Relaxed structures from a DFT study of Si on In's site next to a vacancy of O in In2O3 (Ia-3)

They can include metastable forms and reference structures, such as a clean host or a free molecule. Learned potentials proposed many of the starting structures, and made any amorphous part.

A periodic cell (In63O95Si, charge +3), relaxed in HSE06:
159
Lattice="-10.1395 0 10.1395 -10.1395 0 -10.1395 0 -10.1395 -10.1395" pbc="T T T"
In -10.482 -10.061 -17.75
O -8.931 -9.009 -16.753
O -11.717 -8.89 -16.303
In -10.107 -7.58 -15.514
In -7.617 -9.806 -15.226
O -13.665 -8.924 -14.077
O -9.001 -8.576 -13.991
O -11.247 -6.631 -13.986
O -6.246 -9.056 -13.65
In -14.879 -10.128 -12.672
In -12.671 -7.596 -12.658
In -7.583 -7.629 -12.659
In -10.448 -5.084 -12.664
O -11.32 -9.022 -11.695
O -8.885 -6.199 -11.684
O -6.011 -6.779 -11.37
O -14.088 -8.566 -11.329
O -11.257 -3.488 -11.34
O -8.544 -8.95 -11.226
O -11.678 -6.243 -11.238
In -10.132 -7.615 -10.466
Si -2.567 -10.071 -10.287
In -12.679 -9.8 -10.138
In -7.607 -5.412 -10.122
In -12.672 -4.706 -10.142
In -15.215 -7.598 -9.804
In -10.131 -2.526 -9.827
In -5.08 -7.577 -9.723
O -3.714 -9.208 -9.473
O -11.87 -0.974 -9.304
O -6.548 -8.957 -8.985
O -16.806 -8.944 -9.042
O -3.498 -6.322 -9.02
O -13.639 -6.23 -9.021
O -8.588 -3.873 -9.033
O -14.096 -3.462 -8.961
O -11.259 -8.578 -8.928
O -9.017 -6.638 -8.931
O -1.037 -8.485 -8.82
O -14.028 -9.011 -8.576
O -16.387 -6.185 -8.575
O -6.268 -6.185 -8.577
O -11.344 -3.832 -8.584
O -9.035 -1.115 -8.596
In -17.725 -7.593 -7.587
In -12.685 -7.595 -7.613
In -7.613 -7.596 -7.576
In -2.396 -7.494 -7.598
In -14.868 -5.059 -7.605
In -4.727 -5.071 -7.588
In -9.814 -5.042 -7.613
In -12.718 -2.474 -7.638
In -7.63 -2.527 -7.613
O -11.341 -6.162 -6.655
O -6.285 -3.968 -6.653
O -14.011 -0.994 -6.728
O -8.941 -9.029 -6.622
O -1.151 -6.114 -6.576
O -16.4 -3.951 -6.633
O -11.287 -1.51 -6.363
O -16.3 -8.581 -6.254
O -6.163 -8.585 -6.278
O -3.928 -6.674 -6.3
O -9.045 -3.488 -6.278
O -11.735 -8.926 -6.152
O -14.086 -6.618 -6.239
O -18.683 -6.265 -6.161
O -8.585 -6.256 -6.187
O -3.507 -3.891 -6.187
O -13.648 -3.824 -6.207
O -6.643 -1.199 -6.201
In -5.087 -2.562 -5.457
In -10.131 -7.601 -5.436
In -15.219 -2.534 -5.409
In -12.669 -5.38 -5.099
In -17.721 -4.739 -5.054
In -7.614 -4.722 -5.076
In -12.687 -0.292 -5.08
In -7.613 -9.804 -5.05
In -2.528 -5.4 -5.043
In -10.161 -2.51 -4.77
In -15.208 -7.598 -4.717
In -5.071 -7.599 -4.722
O -6.648 -6.266 -3.963
O -11.707 -3.868 -3.976
O -1.535 -3.862 -3.953
O -8.583 -1.197 -3.962
O -11.215 -6.629 -3.886
O -16.747 -6.28 -3.919
O -16.297 -3.525 -3.866
O -6.189 -3.489 -3.883
O -3.914 -1.631 -3.912
O -14.093 -1.539 -3.921
O -13.642 -8.983 -3.765
O -9.086 -8.598 -3.845
O -11.338 -1.106 -3.55
O -6.304 -9.016 -3.492
O -13.969 -6.231 -3.483
O -3.876 -6.158 -3.501
O -19.064 -3.969 -3.492
O -8.956 -3.955 -3.53
In -4.812 -0.185 -2.698
In -12.563 -7.591 -2.604
In -12.678 -2.523 -2.558
In -2.495 -2.55 -2.553
In -7.653 -7.593 -2.536
In -15.513 -5.089 -2.531
In -5.426 -5.063 -2.546
In -10.466 -5.049 -2.542
In -17.715 -2.564 -2.535
In -7.642 -2.56 -2.548
In -9.8 -0.002 -2.539
O -13.998 -3.956 -1.575
O -3.886 -3.862 -1.567
O -6.244 -1.159 -1.559
O -16.413 -1.121 -1.562
O -8.984 -6.198 -1.54
O -11.797 -9.197 -1.252
O -6.213 -6.647 -1.205
O -11.256 -3.527 -1.208
O -19.141 -1.588 -1.205
O -9.025 -1.567 -1.2
O -8.761 -8.962 -1.105
O -11.731 -6.333 -1.124
O -16.745 -3.937 -1.112
O -6.652 -3.893 -1.129
O -13.648 -1.197 -1.132
O -3.461 -0.968 -1.138
In -5.125 -2.567 -0.328
In -15.209 -2.537 -0.339
In -10.172 -7.578 -0.241
In -7.608 -5.417 0.007
In -12.679 -4.725 -0.014
In -7.623 -0.354 0.009
In -17.769 -0.337 -0.002
In -10.149 -2.538 0.338
O -8.577 -3.859 1.108
O -11.714 -1.205 1.119
O -8.996 -6.602 1.223
O -14.101 -3.536 1.192
O -16.358 -1.569 1.187
O -6.224 -1.58 1.185
O -11.343 -3.978 1.552
O -8.95 -1.103 1.571
In -9.769 -5.047 2.548
In -12.67 -2.548 2.534
In -7.629 -2.549 2.545
In -5.49 -0.056 2.536
In -15.557 -0.002 2.522
In -10.492 -0.001 2.537
O -14.016 -1.117 3.509
O -9.012 -3.509 3.887
O -11.251 -1.565 3.889
O -6.645 -1.21 3.967
In -12.657 -0.352 5.059
In -10.117 -2.545 5.41
O -8.568 -1.216 6.19
O -11.336 -1.074 6.667
In -9.785 -0.057 7.61

A periodic cell (In63O95Si, charge +3), relaxed in DD-r2SCAN (23.2% exact exchange):
159
Lattice="-10.079 0 10.079 -10.079 0 -10.079 0 -10.079 -10.079" pbc="T T T"
In -10.415 -10.008 -17.64
O -8.874 -8.96 -16.654
O -11.645 -8.84 -16.202
In -10.046 -7.537 -15.422
In -7.57 -9.75 -15.134
O -13.581 -8.871 -13.995
O -8.949 -8.526 -13.906
O -11.176 -6.594 -13.9
O -6.21 -9.004 -13.567
In -14.79 -10.069 -12.595
In -12.594 -7.553 -12.582
In -7.538 -7.583 -12.586
In -10.384 -5.054 -12.588
O -11.254 -8.973 -11.624
O -8.829 -6.159 -11.615
O -14.006 -8.517 -11.262
O -5.968 -6.743 -11.307
O -11.187 -3.469 -11.273
O -8.491 -8.895 -11.157
O -11.607 -6.21 -11.168
In -10.071 -7.571 -10.402
Si -2.546 -10.022 -10.216
In -12.602 -9.744 -10.076
In -7.558 -5.381 -10.062
In -12.594 -4.681 -10.08
In -10.067 -2.514 -9.767
In -15.123 -7.554 -9.744
In -5.046 -7.535 -9.666
O -3.687 -9.163 -9.398
O -11.792 -0.983 -9.241
O -16.704 -8.889 -8.99
O -3.474 -6.289 -8.97
O -13.556 -6.198 -8.969
O -8.532 -3.851 -8.982
O -6.51 -8.903 -8.937
O -11.187 -8.528 -8.87
O -8.963 -6.601 -8.877
O -14.01 -3.443 -8.903
O -1.029 -8.445 -8.768
O -13.94 -8.962 -8.523
O -16.29 -6.146 -8.522
O -6.229 -6.149 -8.527
O -11.274 -3.818 -8.531
O -8.973 -1.11 -8.543
In -12.608 -7.552 -7.566
In -2.387 -7.462 -7.555
In -14.777 -5.03 -7.559
In -9.753 -5.016 -7.568
In -12.635 -2.463 -7.589
In -7.582 -2.514 -7.567
In -7.566 -7.554 -7.532
In -17.616 -7.549 -7.541
In -4.697 -5.044 -7.542
O -13.919 -0.987 -6.686
O -8.884 -8.979 -6.581
O -11.273 -6.125 -6.614
O -16.301 -3.929 -6.593
O -6.247 -3.95 -6.613
O -1.147 -6.083 -6.54
O -3.906 -6.64 -6.265
O -11.211 -1.507 -6.321
O -16.198 -8.533 -6.217
O -6.12 -8.534 -6.244
O -14.003 -6.58 -6.203
O -13.563 -3.801 -6.165
O -8.99 -3.47 -6.241
O -6.601 -1.197 -6.159
O -11.666 -8.872 -6.109
O -18.57 -6.23 -6.121
O -8.531 -6.223 -6.147
O -3.484 -3.869 -6.146
In -10.069 -7.557 -5.402
In -5.055 -2.55 -5.422
In -15.124 -2.517 -5.377
In -12.592 -5.349 -5.065
In -7.566 -9.748 -5.02
In -2.51 -5.373 -5.014
In -17.613 -4.71 -5.024
In -7.568 -4.696 -5.045
In -12.608 -0.293 -5.046
In -15.114 -7.555 -4.689
In -5.041 -7.555 -4.693
In -10.097 -2.498 -4.74
O -11.636 -3.844 -3.951
O -11.145 -6.59 -3.859
O -16.645 -6.244 -3.9
O -6.609 -6.233 -3.94
O -1.525 -3.84 -3.932
O -6.148 -3.469 -3.856
O -3.893 -1.625 -3.884
O -14.009 -1.532 -3.892
O -8.528 -1.194 -3.939
O -9.036 -8.547 -3.818
O -16.194 -3.502 -3.841
O -13.559 -8.932 -3.739
O -6.267 -8.967 -3.47
O -13.881 -6.195 -3.461
O -3.85 -6.121 -3.479
O -18.947 -3.948 -3.47
O -8.9 -3.936 -3.507
O -11.269 -1.098 -3.524
In -4.785 -0.185 -2.678
In -12.486 -7.55 -2.585
In -7.606 -7.551 -2.518
In -15.418 -5.058 -2.518
In -10.403 -5.021 -2.524
In -5.392 -5.035 -2.528
In -17.608 -2.548 -2.519
In -12.599 -2.509 -2.539
In -7.595 -2.547 -2.529
In -2.481 -2.539 -2.538
In -9.741 -0.003 -2.521
O -13.91 -3.937 -1.564
O -3.861 -3.845 -1.556
O -16.316 -1.112 -1.552
O -8.928 -6.16 -1.529
O -6.21 -1.149 -1.547
O -11.722 -9.153 -1.241
O -6.172 -6.609 -1.199
O -11.185 -3.507 -1.199
O -19.03 -1.579 -1.199
O -8.973 -1.559 -1.192
O -8.703 -8.908 -1.094
O -11.661 -6.3 -1.113
O -16.643 -3.912 -1.103
O -6.611 -3.868 -1.117
O -13.565 -1.193 -1.12
O -3.441 -0.97 -1.122
In -5.09 -2.551 -0.324
In -15.116 -2.524 -0.336
In -10.11 -7.535 -0.238
In -7.561 -5.385 0.009
In -12.601 -4.7 -0.011
In -7.576 -0.352 0.011
In -17.661 -0.336 -0.001
In -10.086 -2.525 0.339
O -8.523 -3.835 1.101
O -11.643 -1.202 1.112
O -8.945 -6.566 1.22
O -14.018 -3.517 1.188
O -16.254 -1.562 1.182
O -6.179 -1.571 1.182
O -11.276 -3.96 1.546
O -8.892 -1.094 1.564
In -9.71 -5.019 2.535
In -12.593 -2.535 2.521
In -7.58 -2.532 2.531
In -5.445 -0.051 2.516
In -15.462 -0.004 2.507
In -10.428 -0.003 2.525
O -13.929 -1.11 3.49
O -8.958 -3.487 3.863
O -11.18 -1.558 3.866
O -6.6 -1.202 3.944
In -12.583 -0.351 5.031
In -10.055 -2.53 5.379
O -8.517 -1.209 6.153
O -11.273 -1.067 6.63
In -9.733 -0.054 7.57

A periodic cell (In63O95Si, charge +3), relaxed in r2SCAN:
159
Lattice="-10.1569 0 10.1569 -10.1569 0 -10.1569 0 -10.1569 -10.1569" pbc="T T T"
In -10.497 -10.087 -17.777
O -8.944 -9.028 -16.784
O -11.737 -8.912 -16.331
In -10.125 -7.596 -15.544
In -7.628 -9.825 -15.251
O -13.685 -8.941 -14.102
O -9.018 -8.591 -14.017
O -11.264 -6.646 -14.011
O -6.258 -9.07 -13.67
In -14.903 -10.148 -12.693
In -12.692 -7.612 -12.68
In -7.598 -7.641 -12.684
In -10.466 -5.093 -12.687
O -11.34 -9.041 -11.716
O -8.901 -6.209 -11.707
O -6.024 -6.788 -11.391
O -11.275 -3.494 -11.359
O -14.113 -8.582 -11.348
O -11.699 -6.258 -11.257
O -8.557 -8.965 -11.246
In -10.149 -7.629 -10.484
Si -2.567 -10.098 -10.288
In -12.7 -9.818 -10.154
In -12.692 -4.717 -10.158
In -7.615 -5.425 -10.142
In -15.239 -7.613 -9.819
In -10.145 -2.534 -9.842
In -5.083 -7.594 -9.745
O -3.713 -9.239 -9.454
O -11.884 -0.987 -9.309
O -16.834 -8.959 -9.058
O -8.597 -3.883 -9.051
O -6.561 -8.971 -9.01
O -3.501 -6.336 -9.041
O -13.66 -6.246 -9.037
O -14.116 -3.47 -8.973
O -11.275 -8.592 -8.941
O -9.03 -6.654 -8.947
O -1.038 -8.511 -8.838
O -14.049 -9.03 -8.587
O -16.414 -6.195 -8.587
O -6.274 -6.198 -8.591
O -11.36 -3.847 -8.596
O -9.044 -1.12 -8.607
In -17.753 -7.608 -7.599
In -12.705 -7.61 -7.624
In -7.622 -7.612 -7.591
In -2.409 -7.524 -7.616
In -14.891 -5.068 -7.617
In -9.827 -5.056 -7.627
In -4.734 -5.083 -7.6
In -12.731 -2.483 -7.648
In -7.64 -2.535 -7.625
O -11.358 -6.175 -6.665
O -6.294 -3.978 -6.665
O -14.027 -1.001 -6.735
O -8.954 -9.047 -6.634
O -1.156 -6.133 -6.594
O -16.426 -3.958 -6.646
O -11.298 -1.521 -6.368
O -16.325 -8.597 -6.264
O -6.166 -8.601 -6.293
O -3.934 -6.692 -6.312
O -9.058 -3.497 -6.288
O -11.755 -8.943 -6.16
O -14.11 -6.633 -6.25
O -18.713 -6.276 -6.17
O -8.595 -6.27 -6.197
O -3.51 -3.9 -6.194
O -13.665 -3.834 -6.214
O -6.654 -1.204 -6.209
In -5.094 -2.568 -5.463
In -10.147 -7.616 -5.443
In -15.241 -2.535 -5.421
In -7.623 -9.824 -5.06
In -12.689 -5.393 -5.103
In -2.529 -5.415 -5.054
In -17.75 -4.745 -5.063
In -7.625 -4.733 -5.084
In -12.705 -0.297 -5.084
In -10.175 -2.518 -4.776
In -15.231 -7.614 -4.724
In -5.079 -7.614 -4.729
O -6.661 -6.28 -3.969
O -11.726 -3.876 -3.98
O -1.539 -3.871 -3.961
O -8.593 -1.202 -3.968
O -11.235 -6.645 -3.889
O -16.777 -6.29 -3.929
O -16.321 -3.527 -3.873
O -6.197 -3.496 -3.887
O -3.922 -1.636 -3.913
O -14.116 -1.546 -3.922
O -13.662 -9.002 -3.771
O -9.103 -8.613 -3.85
O -11.355 -1.11 -3.551
O -6.313 -9.034 -3.497
O -13.992 -6.244 -3.484
O -3.881 -6.171 -3.506
O -19.095 -3.976 -3.497
O -8.969 -3.966 -3.533
In -4.819 -0.181 -2.694
In -12.587 -7.61 -2.599
In -2.501 -2.556 -2.556
In -12.697 -2.529 -2.559
In -7.665 -7.61 -2.538
In -15.539 -5.095 -2.538
In -10.484 -5.061 -2.545
In -5.434 -5.074 -2.548
In -17.745 -2.566 -2.54
In -7.653 -2.566 -2.549
In -9.815 -0.004 -2.541
O -14.02 -3.965 -1.577
O -3.891 -3.874 -1.57
O -6.257 -1.159 -1.561
O -16.441 -1.121 -1.565
O -8.999 -6.209 -1.541
O -11.815 -9.224 -1.243
O -6.221 -6.661 -1.207
O -11.273 -3.533 -1.207
O -19.177 -1.591 -1.207
O -9.04 -1.573 -1.2
O -8.768 -8.976 -1.103
O -11.751 -6.346 -1.123
O -16.774 -3.941 -1.114
O -6.662 -3.898 -1.127
O -13.669 -1.201 -1.13
O -3.468 -0.974 -1.123
In -5.127 -2.569 -0.327
In -15.234 -2.543 -0.339
In -10.188 -7.593 -0.24
In -7.619 -5.426 0.01
In -12.699 -4.735 -0.012
In -7.634 -0.355 0.01
In -17.798 -0.339 -0.001
In -10.164 -2.544 0.342
O -8.587 -3.866 1.111
O -11.734 -1.209 1.122
O -9.011 -6.617 1.228
O -14.125 -3.543 1.196
O -16.382 -1.575 1.19
O -6.227 -1.582 1.189
O -11.362 -3.988 1.559
O -8.962 -1.104 1.576
In -12.691 -2.555 2.54
In -15.582 -0.004 2.527
In -10.509 -0.003 2.544
In -5.48 -0.049 2.531
In -9.785 -5.058 2.554
In -7.638 -2.55 2.55
O -14.038 -1.12 3.517
O -9.027 -3.512 3.894
O -11.269 -1.571 3.897
O -6.651 -1.208 3.97
In -12.68 -0.354 5.07
In -10.133 -2.549 5.422
O -8.582 -1.216 6.202
O -11.359 -1.077 6.681
In -9.81 -0.053 7.63
